Relaxed crystal structures

Hf2Pd2In (P4/mbm), relaxed in r2SCAN:
{"group": "P4/mbm", "cell": {"a": 7.501, "c": 3.365}, "sites": [["Hf", "4g", 0.1668, 0.6668, 0], ["Pd", "4h", 0.3704, 0.8704, 0.5], ["In", "2b", 0, 0, 0.5]]}

Zr2Co2In (P4/mbm), no spin, relaxed in r2SCAN:
{"group": "P4/mbm", "cell": {"a": 7.219, "c": 3.225}, "sites": [["Zr", "4g", 0.1664, 0.6664, 0], ["Co", "4h", 0.3721, 0.8721, 0.5], ["In", "2b", 0, 0, 0.5]]}

Nb2Ni2In (P4/mbm), relaxed in r2SCAN:
{"group": "P4/mbm", "cell": {"a": 6.927, "c": 3.218}, "sites": [["Nb", "4g", 0.171, 0.671, 0], ["Ni", "4h", 0.3771, 0.8771, 0.5], ["In", "2b", 0, 0, 0.5]]}

Nb2InB2 (P4/mbm), relaxed in r2SCAN:
{"group": "P4/mbm", "cell": {"a": 6.192, "c": 3.432}, "sites": [["Nb", "4g", 0.1678, 0.6678, 0], ["B", "4h", 0.4013, 0.9013, 0.5], ["In", "2b", 0, 0, 0.5]]}

Nb2GaB2 (P4/mbm), relaxed in r2SCAN:
{"group": "P4/mbm", "cell": {"a": 5.917, "c": 3.404}, "sites": [["Nb", "4g", 0.1783, 0.6783, 0], ["B", "4h", 0.3961, 0.8961, 0.5], ["Ga", "2b", 0, 0, 0.5]]}

Ta2Ni2In (P4/mbm), relaxed in r2SCAN:
{"group": "P4/mbm", "cell": {"a": 6.912, "c": 3.203}, "sites": [["Ta", "4g", 0.1694, 0.6694, 0], ["Ni", "4h", 0.3763, 0.8763, 0.5], ["In", "2b", 0, 0, 0.5]]}

Nb2Co2In (P4/mbm), relaxed in r2SCAN:
{"group": "P4/mbm", "cell": {"a": 7.052, "c": 3.108}, "sites": [["Nb", "4g", 0.1661, 0.6661, 0], ["Co", "4h", 0.3716, 0.8716, 0.5], ["In", "2b", 0, 0, 0.5]]}

Nb2Pd2In (P4/mbm), relaxed in r2SCAN:
{"group": "P4/mbm", "cell": {"a": 7.74, "c": 2.952}, "sites": [["Nb", "4g", 0.1716, 0.6716, 0], ["Pd", "4h", 0.3764, 0.8764, 0.5], ["In", "2b", 0, 0, 0.5]]}

Ti2Pd2In (P4/mbm), relaxed in r2SCAN:
{"group": "P4/mbm", "cell": {"a": 7.339, "c": 3.145}, "sites": [["Ti", "4g", 0.1672, 0.6672, 0], ["Pd", "4h", 0.37, 0.87, 0.5], ["In", "2b", 0, 0, 0.5]]}

Ta2Co2In (P4/mbm), relaxed in r2SCAN:
{"group": "P4/mbm", "cell": {"a": 7.049, "c": 3.084}, "sites": [["Ta", "4g", 0.1638, 0.6638, 0], ["Co", "4h", 0.3709, 0.8709, 0.5], ["In", "2b", 0, 0, 0.5]]}

Nb2Ni2In (P42/mnm), no spin, relaxed in r2SCAN:
{"group": "P4_2/mnm", "cell": {"a": 6.897, "c": 6.426}, "sites": [["Nb", "4f", 0.1444, 0.1444, 0], ["Nb", "4g", 0.3057, 0.6943, 0], ["Ni", "8j", 0.3739, 0.3739, 0.1977], ["In", "4d", 0, 0.5, 0.25]]}
